Relaxed structures from a DFT study of an O vacancy near the interface of amorphous Al2O3 on β-Ga2O3(-201)

They can include metastable forms and reference structures, such as a clean host or a free molecule. Learned potentials proposed many of the starting structures, and made any amorphous part.

A periodic cell (Al48Ga60O161, charge +2), relaxed in r2SCAN:
269
Lattice="10.5862 0 0 0.3246 10.5813 0 0 0 25.3893" pbc="T T T"
Al 7.285 2.983 0.017
Al 0.486 9.891 0.036
Ga 3.659 6.64 0.189
Ga 6.024 8.512 0.274
Ga 7.869 0.15 0.436
Ga 9.975 2.153 0.387
Ga 1.702 4.234 0.421
O 3.399 4.828 0.795
O 5.458 6.827 0.774
O 7.631 9.081 1.049
O 3.976 1.851 1.148
O 1.023 2.663 1.09
O 0.393 5.493 1.067
O 4.815 9.823 1.068
O 9.643 0.428 1.207
O 6.199 3.991 1.16
O 8.391 6.106 1.172
O 6.757 1.46 1.31
O 8.715 3.338 1.271
O 2.62 7.664 1.288
O 10.512 8.469 1.323
O 1.911 10.406 1.307
Ga 4.362 3.775 2.087
Ga 6.475 5.837 2.068
Ga 2.096 1.567 2.246
Ga 8.723 8.016 2.222
Ga 3.202 9.218 2.237
Ga 1.061 7.154 2.263
Ga 5.136 0.818 2.452
Ga 9.403 4.957 2.482
Ga 7.28 2.862 2.614
Ga 10.871 10.076 2.657
O 2.793 3.178 3.114
O 4.958 5.282 3.147
O 7.126 7.354 3.132
O 3.375 0.367 3.265
O 9.912 6.701 3.266
O 5.508 2.519 3.355
O 7.699 4.609 3.358
O 2.104 5.984 3.405
O 4.326 8.144 3.401
O 1.527 8.81 3.419
O 0.67 1.048 3.486
O 10.543 3.87 3.49
O 9.286 9.422 3.467
O 6.5 10.227 3.482
O 8.398 1.721 3.597
Ga 3.8 6.466 3.989
Ga 6.008 8.518 4.046
Ga 1.677 4.319 4.061
Ga 7.826 0.07 4.188
Ga 10.065 2.232 4.191
Ga 3.211 0.515 5.159
Ga 5.382 2.641 5.245
Ga 7.577 4.761 5.244
Ga 9.769 6.875 5.162
Ga 1.398 8.947 5.285
O 4.923 0.931 5.688
O 7.106 3.053 5.71
O 9.3 5.176 5.689
O 0.88 7.255 5.714
O 3.103 9.413 5.715
O 2.069 1.712 5.939
O 4.221 3.847 5.928
O 1.5 4.464 5.912
O 6.415 5.962 5.928
O 3.678 6.596 5.868
O 8.611 8.053 5.939
O 5.878 8.702 5.903
O 7.699 0.249 6.006
O 9.892 2.38 6.009
O 10.797 10.166 5.969
Ga 0.518 1.125 7.008
Ga 8.117 2.017 7.032
Ga 2.683 3.245 6.984
Ga 10.302 4.132 7
Ga 4.86 5.38 6.961
Ga 1.91 6.223 6.963
Ga 7.064 7.483 6.979
Ga 4.109 8.349 6.957
Ga 9.244 9.581 7.011
Ga 6.267 10.475 6.994
O 2.531 7.781 7.937
O 9.327 0.767 8.008
O 6.546 1.448 7.991
O 0.932 2.891 7.994
O 8.732 3.572 7.996
O 3.11 5.014 7.981
O 0.355 5.655 7.986
O 5.288 7.116 7.974
O 7.469 9.22 7.995
O 4.722 9.888 7.972
O 1.564 0.043 8.197
O 3.741 2.173 8.182
O 5.911 4.303 8.186
O 8.105 6.403 8.194
O 10.292 8.502 8.202
Ga 3.25 0.5 8.775
Ga 5.408 2.642 8.803
Ga 7.583 4.754 8.817
Ga 9.789 6.836 8.806
Ga 1.394 8.95 8.788
Ga 9.198 0.904 9.876
Ga 0.791 3.038 9.865
Ga 2.978 5.147 9.864
Ga 5.172 7.248 9.854
Ga 7.349 9.355 9.869
O 0.316 1.345 10.395
O 2.499 3.457 10.39
O 4.678 5.573 10.417
O 6.868 7.67 10.412
O 9.046 9.794 10.405
O 3.12 0.637 10.623
O 8.032 2.112 10.617
O 10.208 4.239 10.613
O 1.818 6.341 10.641
O 3.998 8.441 10.599
O 1.254 9.089 10.634
O 6.181 10.572 10.596
O 5.292 2.769 10.653
O 7.467 4.889 10.672
O 9.663 6.984 10.659
Ga 1.35 0.277 11.634
Ga 6.478 1.525 11.643
Ga 4.638 9.981 11.621
Ga 3.528 2.408 11.667
Ga 8.663 3.654 11.656
Ga 5.692 4.526 11.712
Ga 0.254 5.762 11.682
Ga 7.885 6.625 11.719
Ga 2.451 7.869 11.657
Ga 10.08 8.732 11.67
O 1.981 1.807 12.639
O 10.7 10.285 12.629
O 4.728 1.167 12.709
O 6.923 3.29 12.729
O 4.122 3.954 12.664
O 6.315 6.064 12.706
O 8.521 8.171 12.664
O 2.874 9.607 12.661
O 7.514 0.444 12.83
O 9.708 2.579 12.826
O 1.294 4.676 12.839
O 9.109 5.405 12.772
O 0.679 7.529 12.773
O 5.674 8.909 12.824
O 3.456 6.841 12.934
Ga 9.21 0.901 13.347
Ga 0.815 3.002 13.388
Ga 7.357 9.35 13.41
Ga 2.958 5.149 13.453
Ga 5.149 7.272 13.462
Al 2.782 9.731 14.431
Al 4.657 1.208 14.512
Al 6.869 3.374 14.525
Al 9.123 5.484 14.599
Al 0.548 7.638 14.587
O 4.439 10.151 14.949
O 6.284 1.756 15.004
O 1.284 0.24 15.148
O 8.521 3.861 15.09
O 10.76 5.971 15.109
O 2.153 8.232 15.147
O 9.065 0.989 15.186
O 0.725 2.915 15.216
O 5.649 4.52 15.206
O 2.865 5.047 15.262
O 7.997 6.671 15.317
O 5.317 7.373 15.31
O 7.246 9.492 15.253
O 3.515 2.306 15.355
O 9.971 8.751 15.387
Al 6.412 6.062 15.905
Al 1.846 1.716 15.998
Al 7.297 0.662 16.099
Al 4.046 3.896 16.089
Al 9.63 2.723 16.209
Al 5.545 9.053 16.161
Al 10.48 10.35 16.163
Al 1.339 5.162 16.433
Al 8.442 8.295 16.413
Al 2.323 8.308 16.947
O 5.638 0.129 17.084
O 0.09 1.371 17.121
O 7.958 2.223 17.117
O 10.46 4.174 17.174
O 8.714 10.193 17.227
O 1.485 6.786 17.344
O 6.729 8.088 17.338
O 3.93 9.05 17.272
O 2.624 4.186 17.434
O 6.894 5.256 17.396
O 2.591 1.043 17.55
O 1.015 9.445 17.452
O 5.07 3.525 17.678
O 9.279 7.199 17.71
Al 4.077 0.149 17.912
Al 6.955 3.427 18.091
Al 1.063 0.42 18.262
Al 8.163 5.965 18.362
Al 3.795 4.176 18.708
Al 0.296 7.442 18.668
Al 7.775 0.592 18.772
Al 10.193 4.122 18.898
O 8.443 4.28 18.986
Al 6.607 8.315 19.096
O 6.597 1.954 19.2
O 4.142 5.631 19.648
O 10.69 5.754 19.552
O 2.056 7.939 19.616
O 4.332 0.496 19.688
O 7.423 6.827 19.732
O 4.909 8.398 19.74
O 7.507 9.683 19.702
O 1.127 0.191 19.94
O 9.099 0.719 19.894
O 0.437 2.896 19.864
O 10.251 8.599 19.922
O 3.505 3.014 20.027
Al 3.568 7.242 20.088
Al 5.16 2.108 20.228
Al 1.925 3.075 20.797
Al 1.181 9.127 20.816
Al 9.011 9.646 20.839
Al 4.365 9.758 20.798
Al 10.499 1.295 20.87
O 5.889 3.899 20.872
Al 5.021 5.43 21.296
Al 0.313 5.803 21.288
Al 7.966 6.532 21.388
O 1.67 4.653 21.676
O 2.857 9.424 21.74
O 9.195 5.244 21.838
O 4.081 6.93 21.786
O 1.579 1.821 21.933
O 8.594 8.074 21.929
O 10.568 10.26 21.916
O 5.389 1.68 22.014
O 0.871 7.299 21.998
O 9.491 2.228 22.248
O 6.402 6.306 22.153
O 5.452 9.462 22.162
O 7.783 0.009 22.353
Al 5.759 3.34 22.543
Al 6.125 0.224 22.751
O 4.355 4.431 22.791
Al 5.459 7.735 22.838
Al 8.902 3.748 22.893
Al 9.27 0.651 23.213
Al 2.67 4.732 23.158
Al 3.055 9.341 23.508
Al 1.744 1.693 23.644
O 7.131 3.588 23.631
Al 0.942 7.334 23.72
Al 8.605 8.357 23.661
O 6.866 8.161 24.02
O 3.017 0.457 24.084
O 2.108 3.367 24.146
O 2.163 6.087 24.215
O 9.821 7.075 24.242
O 4.225 8.119 24.195
O 1.504 8.903 24.258
O 0.28 0.994 24.367
O 9.705 4.201 24.392
O 9.414 9.745 24.426
O 5.844 0.447 24.468
O 8.385 1.654 24.698
Al 4.31 0.623 25.285
Al 9.586 5.694 25.295

A periodic cell (Al48Ga60O161, charge +1, net moment 1 μB), relaxed in r2SCAN:
269
Lattice="10.5862 0 0 0.3246 10.5813 0 0 0 25.3893" pbc="T T T"
Al 0.465 9.916 0.023
Ga 3.656 6.652 0.21
Ga 5.978 8.616 0.164
Ga 9.902 2.202 0.338
Ga 7.822 0.142 0.403
Ga 1.67 4.232 0.432
O 3.356 4.854 0.82
O 5.435 6.907 0.779
O 7.598 9.077 1.035
O 0.961 2.673 1.091
O 0.379 5.508 1.076
O 4.768 9.913 1.092
O 9.595 0.453 1.177
O 3.918 1.901 1.183
O 8.637 3.353 1.215
O 6.147 4.027 1.181
O 8.383 6.118 1.15
O 6.671 1.444 1.275
O 2.601 7.689 1.284
O 10.487 8.487 1.31
O 1.861 10.427 1.31
Ga 6.428 5.872 2.042
Ga 4.328 3.779 2.083
Ga 2.057 1.591 2.234
Ga 1.034 7.179 2.249
Ga 8.688 8.029 2.195
Ga 3.19 9.256 2.203
Ga 5.081 0.808 2.452
Ga 7.239 2.883 2.544
Ga 9.36 4.977 2.463
Ga 10.836 10.102 2.632
O 2.749 3.201 3.128
O 4.923 5.305 3.149
O 7.11 7.352 3.142
O 3.326 0.388 3.282
O 7.675 4.615 3.349
O 9.883 6.72 3.258
O 5.484 2.521 3.352
O 2.063 6.018 3.417
O 4.29 8.174 3.41
O 1.493 8.832 3.409
O 0.627 1.068 3.485
O 10.497 3.9 3.49
O 9.256 9.441 3.454
O 6.463 10.239 3.498
O 8.345 1.75 3.576
Ga 3.767 6.49 3.977
Ga 5.984 8.523 4.03
Ga 1.634 4.346 4.051
Ga 7.796 0.093 4.166
Ga 10.015 2.254 4.167
Ga 9.75 6.889 5.142
Ga 3.19 0.524 5.159
Ga 5.369 2.649 5.226
Ga 7.56 4.77 5.219
Ga 1.378 8.96 5.261
O 4.898 0.948 5.703
O 7.083 3.072 5.726
O 9.275 5.197 5.698
O 0.853 7.277 5.725
O 3.074 9.428 5.732
O 4.212 3.851 5.935
O 1.479 4.48 5.911
O 6.404 5.967 5.933
O 3.659 6.608 5.869
O 8.599 8.063 5.941
O 5.86 8.709 5.9
O 7.685 0.264 5.996
O 2.055 1.721 5.95
O 9.871 2.394 5.997
O 10.785 10.175 5.973
Ga 4.095 8.357 6.95
Ga 0.502 1.137 6.995
Ga 8.103 2.03 7.022
Ga 2.671 3.257 6.975
Ga 10.287 4.147 6.989
Ga 4.848 5.387 6.95
Ga 1.896 6.237 6.956
Ga 7.05 7.491 6.967
Ga 9.23 9.592 6.996
Ga 6.253 10.484 6.983
O 2.521 7.786 7.947
O 9.316 0.782 8.004
O 6.538 1.453 7.996
O 0.917 2.905 7.991
O 8.725 3.581 8.001
O 3.097 5.025 7.98
O 0.345 5.666 7.99
O 5.277 7.125 7.973
O 7.459 9.233 7.99
O 4.712 9.895 7.975
O 1.547 0.061 8.205
O 3.725 2.189 8.192
O 5.895 4.318 8.195
O 8.09 6.42 8.201
O 10.274 8.521 8.209
Ga 3.239 0.51 8.767
Ga 5.398 2.651 8.795
Ga 7.573 4.765 8.809
Ga 9.778 6.85 8.798
Ga 1.382 8.963 8.779
Ga 5.172 7.257 9.848
Ga 9.198 0.914 9.867
Ga 0.79 3.049 9.858
Ga 2.979 5.157 9.857
Ga 7.35 9.367 9.86
O 0.313 1.358 10.4
O 2.496 3.469 10.395
O 4.675 5.585 10.422
O 6.867 7.683 10.414
O 9.044 9.808 10.409
O 3.123 0.644 10.622
O 8.036 2.121 10.622
O 10.213 4.248 10.618
O 1.823 6.348 10.648
O 4.003 8.448 10.605
O 1.256 9.097 10.633
O 6.186 10.58 10.601
O 5.294 2.778 10.652
O 7.47 4.898 10.67
O 9.666 6.994 10.658
Ga 1.355 0.285 11.63
Ga 6.482 1.534 11.642
Ga 4.642 9.989 11.62
Ga 3.533 2.417 11.663
Ga 8.667 3.663 11.655
Ga 5.697 4.536 11.709
Ga 0.259 5.77 11.681
Ga 7.89 6.636 11.713
Ga 2.456 7.877 11.657
Ga 10.085 8.741 11.667
O 1.987 1.815 12.637
O 10.706 10.293 12.629
O 4.735 1.177 12.709
O 6.93 3.302 12.731
O 4.128 3.962 12.664
O 6.321 6.074 12.703
O 8.527 8.181 12.663
O 2.88 9.617 12.662
O 7.52 0.454 12.832
O 9.714 2.589 12.829
O 1.3 4.685 12.844
O 9.117 5.417 12.771
O 0.687 7.54 12.777
O 5.681 8.918 12.826
O 3.462 6.85 12.939
Ga 9.218 0.91 13.347
Ga 0.823 3.009 13.39
Ga 7.364 9.359 13.41
Ga 2.966 5.157 13.455
Ga 5.158 7.279 13.465
Al 2.799 9.74 14.432
Al 4.673 1.218 14.513
Al 6.886 3.386 14.528
Al 9.141 5.494 14.597
Al 0.569 7.645 14.592
O 4.457 10.16 14.944
O 6.301 1.765 15.002
O 1.303 0.251 15.147
O 8.542 3.872 15.085
O 0.192 5.977 15.111
O 9.087 0.994 15.186
O 0.743 2.921 15.218
O 5.667 4.535 15.206
O 2.174 8.24 15.151
O 2.881 5.052 15.264
O 8.016 6.681 15.313
O 5.333 7.382 15.312
O 7.264 9.5 15.252
O 3.531 2.315 15.355
O 9.992 8.76 15.388
Al 6.434 6.077 15.915
Al 1.864 1.722 16.006
Al 7.314 0.672 16.105
Al 4.068 3.904 16.093
Al 9.648 2.731 16.211
Al 5.564 9.063 16.165
Al 10.503 10.357 16.168
Al 1.363 5.163 16.439
Al 8.466 8.301 16.417
Al 2.351 8.317 16.954
O 5.658 0.137 17.079
O 0.115 1.378 17.123
O 7.978 2.235 17.102
O 10.483 4.178 17.18
O 8.734 10.198 17.225
O 1.513 6.79 17.339
O 6.752 8.085 17.332
O 3.956 9.062 17.27
O 2.653 4.184 17.436
O 6.928 5.251 17.391
O 1.043 9.455 17.451
O 2.615 1.048 17.554
O 5.098 3.519 17.668
O 9.313 7.196 17.699
Al 4.106 0.159 17.928
Al 6.977 3.415 18.092
Al 1.086 0.426 18.275
Al 8.206 5.952 18.354
Al 3.82 4.135 18.719
Al 0.33 7.431 18.672
Al 7.798 0.573 18.791
Al 10.224 4.112 18.909
O 8.471 4.268 18.986
Al 6.634 8.291 19.1
O 6.624 1.943 19.202
O 10.725 5.748 19.548
O 2.104 7.915 19.621
O 4.376 0.474 19.697
O 4.187 5.58 19.666
O 7.474 6.816 19.716
O 4.933 8.36 19.725
O 7.544 9.658 19.693
O 1.17 0.177 19.949
O 9.144 0.702 19.88
O 0.474 2.884 19.863
O 10.296 8.588 19.914
O 3.522 2.974 20.028
Al 3.611 7.195 20.103
Al 5.216 2.096 20.299
Al 1.953 3.069 20.816
Al 1.224 9.108 20.833
Al 9.051 9.621 20.841
Al 4.401 9.726 20.795
Al 10.533 1.28 20.883
O 5.866 3.784 20.978
Al 5.04 5.347 21.338
Al 0.351 5.817 21.29
Al 7.997 6.508 21.38
O 1.695 4.657 21.68
O 9.252 5.246 21.827
O 4.097 6.884 21.8
O 2.901 9.423 21.758
O 1.595 1.819 21.949
O 8.637 8.048 21.916
O 10.599 10.246 21.911
O 0.908 7.32 21.995
O 5.408 1.577 22.062
O 6.424 6.269 22.099
O 5.518 9.379 22.114
O 9.512 2.216 22.232
O 8.139 10.564 22.312
Al 5.721 3.243 22.72
Al 6.164 0.123 22.754
O 4.35 4.429 22.829
Al 5.487 7.68 22.824
Al 8.947 3.75 22.884
Al 9.271 0.641 23.201
Al 2.675 4.744 23.181
Al 3.091 9.379 23.535
O 7.232 3.709 23.574
Al 1.754 1.705 23.667
Al 0.971 7.357 23.723
Al 8.628 8.308 23.658
O 6.908 8.032 23.996
O 3.059 0.498 24.1
O 2.096 3.383 24.16
O 2.188 6.119 24.215
O 9.856 7.049 24.232
O 4.269 8.156 24.194
O 1.524 8.932 24.261
O 0.264 1.008 24.357
O 9.803 4.168 24.385
O 9.419 9.724 24.4
O 5.889 0.068 24.507
O 8.307 1.634 24.647
Al 4.413 0.769 25.251
Al 7.09 2.956 25.301
Al 9.588 5.667 25.282

A periodic cell (Al48Ga60O161, charge +2), relaxed in r2SCAN:
269
Lattice="10.5862 0 0 0.3246 10.5813 0 0 0 25.3893" pbc="T T T"
Al 0.46 9.863 0.056
Ga 3.666 6.62 0.202
Ga 6.016 8.497 0.262
Ga 7.747 0.195 0.394
Ga 10.007 2.023 0.531
Ga 1.719 4.204 0.479
O 3.424 4.787 0.797
O 5.464 6.801 0.758
O 6.418 4.002 1.036
O 0.392 5.462 1.007
O 7.63 9.058 1.018
O 1.068 2.615 1.113
O 4.802 9.812 1.08
O 9.607 0.351 1.233
O 3.981 1.867 1.184
O 8.406 6.164 1.205
O 8.874 3.337 1.347
O 2.622 7.641 1.296
O 10.514 8.43 1.317
O 1.898 10.382 1.335
O 6.719 1.253 1.524
Ga 4.325 3.71 2.132
Ga 6.497 5.804 2.057
Ga 8.698 8.015 2.221
Ga 3.214 9.195 2.236
Ga 2.109 1.528 2.291
Ga 1.066 7.153 2.295
Ga 5.159 0.762 2.519
Ga 7.281 2.817 2.476
Ga 9.418 4.928 2.502
Ga 10.867 10.047 2.685
O 4.963 5.245 3.104
O 7.122 7.32 3.147
O 2.778 3.149 3.162
O 3.379 0.343 3.289
O 5.496 2.549 3.337
O 7.698 4.58 3.335
O 9.936 6.674 3.271
O 2.116 5.947 3.393
O 4.329 8.109 3.406
O 1.528 8.785 3.434
O 0.651 1.031 3.498
O 10.562 3.859 3.521
O 9.278 9.396 3.48
O 8.381 1.734 3.609
O 6.474 10.167 3.585
Ga 3.81 6.43 3.982
Ga 1.677 4.304 4.1
Ga 6.007 8.458 4.086
Ga 7.819 0.072 4.175
Ga 10.045 2.224 4.202
Ga 3.222 0.504 5.188
Ga 5.391 2.647 5.228
Ga 7.578 4.743 5.213
Ga 9.771 6.857 5.166
Ga 1.408 8.928 5.303
O 4.93 0.941 5.699
O 7.103 3.051 5.733
O 9.295 5.161 5.694
O 0.885 7.236 5.719
O 3.112 9.398 5.725
O 4.22 3.839 5.928
O 1.502 4.458 5.939
O 6.42 5.947 5.921
O 3.683 6.575 5.863
O 8.615 8.035 5.946
O 5.872 8.673 5.935
O 7.709 0.24 6.008
O 2.072 1.703 5.95
O 9.895 2.371 6.022
O 10.807 10.151 5.977
Ga 0.519 1.116 7.016
Ga 8.12 2.006 7.034
Ga 2.689 3.235 6.997
Ga 10.299 4.123 7.011
Ga 4.867 5.366 6.96
Ga 1.914 6.209 6.974
Ga 7.069 7.463 6.987
Ga 4.12 8.335 6.967
Ga 9.245 9.571 7.008
Ga 6.277 10.467 6.994
O 2.535 7.771 7.94
O 9.334 0.757 8.013
O 6.556 1.433 8.005
O 0.936 2.883 8.004
O 8.738 3.557 8.013
O 3.116 5.005 7.99
O 0.356 5.646 7.996
O 5.29 7.096 7.984
O 7.476 9.21 7.999
O 4.729 9.883 7.977
O 1.57 0.036 8.204
O 3.746 2.166 8.193
O 5.912 4.294 8.194
O 8.107 6.392 8.204
O 10.295 8.494 8.206
Ga 3.256 0.491 8.78
Ga 5.416 2.631 8.805
Ga 7.586 4.741 8.82
Ga 9.79 6.831 8.81
Ga 1.396 8.943 8.789
Ga 9.2 0.903 9.876
Ga 0.794 3.038 9.87
Ga 2.984 5.144 9.869
Ga 5.176 7.243 9.859
Ga 7.352 9.355 9.868
O 0.317 1.346 10.403
O 2.501 3.457 10.4
O 4.68 5.572 10.429
O 6.871 7.671 10.419
O 9.047 9.796 10.412
O 3.124 0.637 10.628
O 8.037 2.112 10.622
O 10.212 4.24 10.618
O 1.822 6.341 10.642
O 4.003 8.44 10.599
O 1.257 9.088 10.635
O 6.186 10.571 10.601
O 5.296 2.768 10.657
O 7.47 4.888 10.676
O 9.665 6.984 10.664
Ga 1.354 0.278 11.634
Ga 6.482 1.525 11.644
Ga 4.641 9.982 11.621
Ga 3.533 2.407 11.669
Ga 8.667 3.655 11.657
Ga 5.698 4.526 11.715
Ga 0.258 5.763 11.683
Ga 7.89 6.625 11.72
Ga 2.454 7.87 11.655
Ga 10.084 8.733 11.67
O 1.986 1.806 12.646
O 10.705 10.286 12.635
O 4.734 1.17 12.712
O 6.928 3.293 12.732
O 4.128 3.953 12.671
O 6.321 6.065 12.712
O 8.526 8.171 12.669
O 2.877 9.611 12.66
O 7.518 0.449 12.834
O 9.711 2.584 12.831
O 1.298 4.679 12.842
O 9.113 5.407 12.776
O 0.683 7.532 12.772
O 5.676 8.913 12.827
O 3.459 6.845 12.933
Ga 9.215 0.906 13.347
Ga 0.82 3.004 13.388
Ga 2.964 5.153 13.45
Ga 7.361 9.353 13.404
Ga 5.152 7.274 13.459
Al 2.783 9.743 14.425
Al 4.661 1.219 14.513
Al 6.873 3.383 14.525
Al 9.127 5.491 14.601
Al 0.551 7.649 14.582
O 4.44 10.163 14.947
O 6.288 1.767 15.009
O 8.521 3.87 15.099
O 10.763 5.984 15.111
O 2.156 8.244 15.141
O 1.284 0.247 15.152
O 9.066 1.005 15.187
O 0.728 2.922 15.217
O 5.653 4.529 15.207
O 7.251 9.502 15.247
O 2.87 5.061 15.259
O 8.001 6.68 15.316
O 5.321 7.381 15.308
O 3.518 2.316 15.356
O 9.976 8.766 15.38
Al 6.415 6.07 15.9
Al 1.848 1.725 15.996
Al 7.3 0.669 16.095
Al 4.046 3.908 16.087
Al 9.635 2.733 16.212
Al 5.55 9.062 16.151
Al 10.479 10.363 16.162
Al 1.343 5.179 16.431
Al 8.444 8.313 16.401
Al 2.332 8.32 16.935
O 5.641 0.139 17.077
O 0.092 1.379 17.124
O 7.965 2.228 17.14
O 10.46 4.189 17.17
O 8.723 10.208 17.221
O 1.496 6.806 17.339
O 6.736 8.11 17.331
O 3.936 9.055 17.264
O 2.62 4.199 17.427
O 6.897 5.274 17.397
O 2.591 1.045 17.542
O 1.012 9.445 17.461
O 5.067 3.546 17.68
O 9.287 7.231 17.7
Al 4.077 0.153 17.898
Al 6.952 3.452 18.098
Al 1.066 0.429 18.264
Al 8.168 5.999 18.353
Al 0.303 7.502 18.645
Al 3.786 4.201 18.704
Al 7.791 0.643 18.756
Al 10.2 4.159 18.894
O 8.448 4.316 18.994
Al 6.619 8.367 19.083
O 6.593 1.979 19.201
O 10.715 5.798 19.52
O 4.126 5.664 19.635
O 2.068 7.988 19.613
O 4.324 0.512 19.667
O 7.435 6.879 19.712
O 4.922 8.435 19.736
O 7.52 9.732 19.693
O 1.135 0.228 19.947
O 9.108 0.773 19.892
O 0.431 2.936 19.877
O 10.259 8.642 19.924
O 3.475 3.03 20.008
Al 3.579 7.282 20.074
Al 5.131 2.118 20.194
Al 1.917 3.113 20.808
O 5.823 3.903 20.826
Al 1.193 9.164 20.827
Al 9.019 9.709 20.835
Al 4.377 9.791 20.805
Al 10.511 1.334 20.873
Al 0.339 5.879 21.248
Al 5.008 5.457 21.278
Al 7.966 6.609 21.366
O 1.655 4.701 21.675
O 9.218 5.327 21.779
O 4.084 6.963 21.775
O 2.874 9.473 21.759
O 8.59 8.144 21.921
O 10.569 10.32 21.923
O 5.325 1.666 21.994
O 1.592 1.86 21.954
O 0.896 7.364 21.981
O 6.404 6.326 22.115
O 5.476 9.482 22.157
O 7.79 0.102 22.348
O 9.523 2.308 22.268
Al 5.678 3.327 22.487
Al 8.812 3.836 22.739
Al 6.129 0.255 22.754
O 4.316 4.446 22.772
Al 5.466 7.755 22.828
Al 9.277 0.72 23.235
Al 2.644 4.767 23.162
O 7.106 3.591 23.422
Al 3.088 9.395 23.53
Al 1.741 1.718 23.67
Al 0.989 7.388 23.703
Al 8.607 8.403 23.656
O 6.879 8.141 24.006
O 3.055 0.514 24.115
O 2.006 3.428 24.148
O 2.201 6.142 24.204
O 9.865 7.146 24.213
O 4.251 8.158 24.199
O 1.525 8.95 24.263
O 0.28 1.006 24.396
O 9.173 4.389 24.421
O 9.388 9.803 24.419
O 5.897 0.401 24.5
O 8.4 1.761 24.774
Al 7.701 3.456 25.183
Al 4.36 0.649 25.328
Al 9.576 5.836 25.319
